Relaxed structures from a DFT study of N2H4 adsorbed on bare AlN(10-10)

They can include metastable forms and reference structures, such as a clean host or a free molecule. Learned potentials proposed many of the starting structures, and made any amorphous part.

A slab (Al48H4N50), relaxed in r2SCAN+rVV10 with the first 48 atoms held:
102
Lattice="10.556 0 0 -4.6852 8.7729 0 0 0 26" pbc="T T F"
N 8.3 0.931 5.001
N 0.482 2.393 5
N 3.22 3.856 5
N 5.958 5.318 5
N -1.861 6.78 5
N 0.877 8.242 5
Al 1.306 0.851 5.201
Al 4.044 2.313 5.201
Al 6.782 3.775 5.202
Al -1.037 5.237 5.201
Al 1.701 6.699 5.201
Al 4.439 8.161 5.201
Al 6.656 0.716 5.763
N 3.024 0.928 5.84
Al -1.162 2.178 5.763
N 5.762 2.39 5.841
Al 1.576 3.64 5.763
N -2.057 3.853 5.841
Al 4.313 5.102 5.763
N 0.681 5.315 5.84
Al -3.505 6.564 5.763
N 3.419 6.777 5.84
Al -0.767 8.026 5.763
N -4.399 8.239 5.84
N 6.92 0.221 7.64
N -0.898 1.683 7.64
N 1.84 3.146 7.64
N 4.577 4.608 7.64
N -3.241 6.07 7.64
N -0.503 7.532 7.64
Al -0.009 0.019 7.68
Al 2.728 1.482 7.68
Al 5.466 2.944 7.681
Al -2.352 4.406 7.681
Al 0.386 5.868 7.68
Al 3.123 7.33 7.68
Al 5.277 0.003 8.512
N 1.644 0.218 8.535
Al 8.015 1.465 8.512
N 4.381 1.681 8.535
Al 0.197 2.927 8.512
N 7.119 3.143 8.536
Al 2.934 4.389 8.512
N -0.699 4.605 8.535
Al 5.673 5.851 8.512
N 2.038 6.067 8.535
Al -2.146 7.314 8.512
N 4.777 7.529 8.535
Al 1.368 0.744 10.334
N 8.288 0.949 10.309
N 0.473 2.413 10.309
Al 6.84 3.653 10.347
N 3.196 3.87 10.336
Al -0.968 5.121 10.346
N 5.939 5.328 10.319
N -1.86 6.801 10.319
Al 4.493 8.05 10.334
N 0.878 8.27 10.336
Al 4.104 2.196 10.354
Al 1.765 6.584 10.354
Al 6.66 0.761 11.209
N 3.001 0.95 11.235
Al -1.188 2.225 11.166
N 5.745 2.413 11.229
Al 1.535 3.661 11.209
N -2.077 3.891 11.205
Al 4.288 5.131 11.177
N 0.671 5.341 11.229
Al -3.513 6.579 11.155
N 3.413 6.808 11.235
Al -0.778 8.063 11.177
N -4.4 8.241 11.185
N -0.886 1.66 12.91
N 4.581 4.589 13.022
N -3.234 6.057 12.999
N -0.49 7.518 13.022
Al -4.681 8.767 12.988
N 6.959 0.224 13.064
Al 2.737 1.461 13.106
Al 5.502 2.911 13.108
N 1.815 3.114 13.065
Al -2.332 4.368 13.085
Al 0.393 5.82 13.108
Al 3.135 7.311 13.105
Al 5.227 0.132 13.65
Al 2.855 4.503 13.65
Al 5.613 5.967 13.64
Al -2.209 7.427 13.64
Al 8.03 1.594 13.797
Al 0.081 2.985 13.797
N 1.623 0.196 13.893
N 4.384 1.667 13.876
N 7.133 3.139 13.87
N -0.704 4.59 13.871
N 2.048 6.056 13.876
N 4.806 7.534 13.892
H 9.324 0.062 15.219
H 0.632 1.063 15.235
N 9.136 1.077 15.483
N -0.111 1.78 15.486
H 8.744 1.123 16.418
H 0.056 2.142 16.42

A slab (Al48H4N50), relaxed in r2SCAN+rVV10 with the first 48 atoms held:
102
Lattice="10.556 0 0 -4.6852 8.7729 0 0 0 26" pbc="T T F"
N 8.3 0.931 5.001
N 0.482 2.393 5
N 3.22 3.856 5
N 5.958 5.318 5
N -1.861 6.78 5
N 0.877 8.242 5
Al 1.306 0.851 5.201
Al 4.044 2.313 5.201
Al 6.782 3.775 5.202
Al -1.037 5.237 5.201
Al 1.701 6.699 5.201
Al 4.439 8.161 5.201
Al 6.656 0.716 5.763
N 3.024 0.928 5.84
Al -1.162 2.178 5.763
N 5.762 2.39 5.841
Al 1.576 3.64 5.763
N -2.057 3.853 5.841
Al 4.313 5.102 5.763
N 0.681 5.315 5.84
Al -3.505 6.564 5.763
N 3.419 6.777 5.84
Al -0.767 8.026 5.763
N -4.399 8.239 5.84
N 6.92 0.221 7.64
N -0.898 1.683 7.64
N 1.84 3.146 7.64
N 4.577 4.608 7.64
N -3.241 6.07 7.64
N -0.503 7.532 7.64
Al -0.009 0.019 7.68
Al 2.728 1.482 7.68
Al 5.466 2.944 7.681
Al -2.352 4.406 7.681
Al 0.386 5.868 7.68
Al 3.123 7.33 7.68
Al 5.277 0.003 8.512
N 1.644 0.218 8.535
Al 8.015 1.465 8.512
N 4.381 1.681 8.535
Al 0.197 2.927 8.512
N 7.119 3.143 8.536
Al 2.934 4.389 8.512
N -0.699 4.605 8.535
Al 5.673 5.851 8.512
N 2.038 6.067 8.535
Al -2.146 7.314 8.512
N 4.777 7.529 8.535
Al 1.37 0.732 10.347
N 8.288 0.946 10.32
Al 4.107 2.193 10.349
N 0.474 2.411 10.321
Al 6.842 3.664 10.344
N 3.212 3.873 10.321
Al -0.976 5.125 10.34
N 5.952 5.342 10.324
Al 1.759 6.587 10.347
N -1.868 6.798 10.316
Al 4.502 8.043 10.346
N 0.858 8.26 10.329
Al 6.635 0.748 11.173
N 3.01 0.955 11.22
Al 9.377 2.205 11.169
N 5.753 2.417 11.223
Al 1.56 3.671 11.172
N -2.064 3.871 11.212
Al 4.297 5.139 11.17
N 0.666 5.334 11.22
Al -3.511 6.611 11.19
N 3.403 6.801 11.222
Al -0.801 8.054 11.202
N -4.416 8.267 11.216
N 6.934 0.205 13.017
N 9.661 1.663 13.01
N 1.853 3.127 13.011
N 4.588 4.586 13.011
N -3.219 6.059 12.998
N -0.507 7.508 13.03
Al 2.737 1.435 13.098
Al 5.481 2.915 13.099
Al 8.215 4.381 13.058
Al 0.402 5.845 13.079
Al 3.143 7.301 13.102
Al -4.665 8.759 13.093
Al 5.207 0.12 13.636
Al 7.947 1.595 13.648
Al 0.142 3.029 13.648
Al 2.871 4.511 13.646
Al 5.623 5.973 13.621
Al -2.206 7.407 13.846
N 1.64 0.215 13.871
N 4.389 1.665 13.861
N 7.13 3.146 13.878
N -0.69 4.578 13.88
N 2.042 6.052 13.866
N 4.791 7.51 13.865
H -1.304 5.661 15.224
N -1.864 6.489 15.573
H 7.326 5.051 15.881
H 6.748 6.592 16.098
N -3.025 5.966 16.285
H -1.301 6.971 16.268
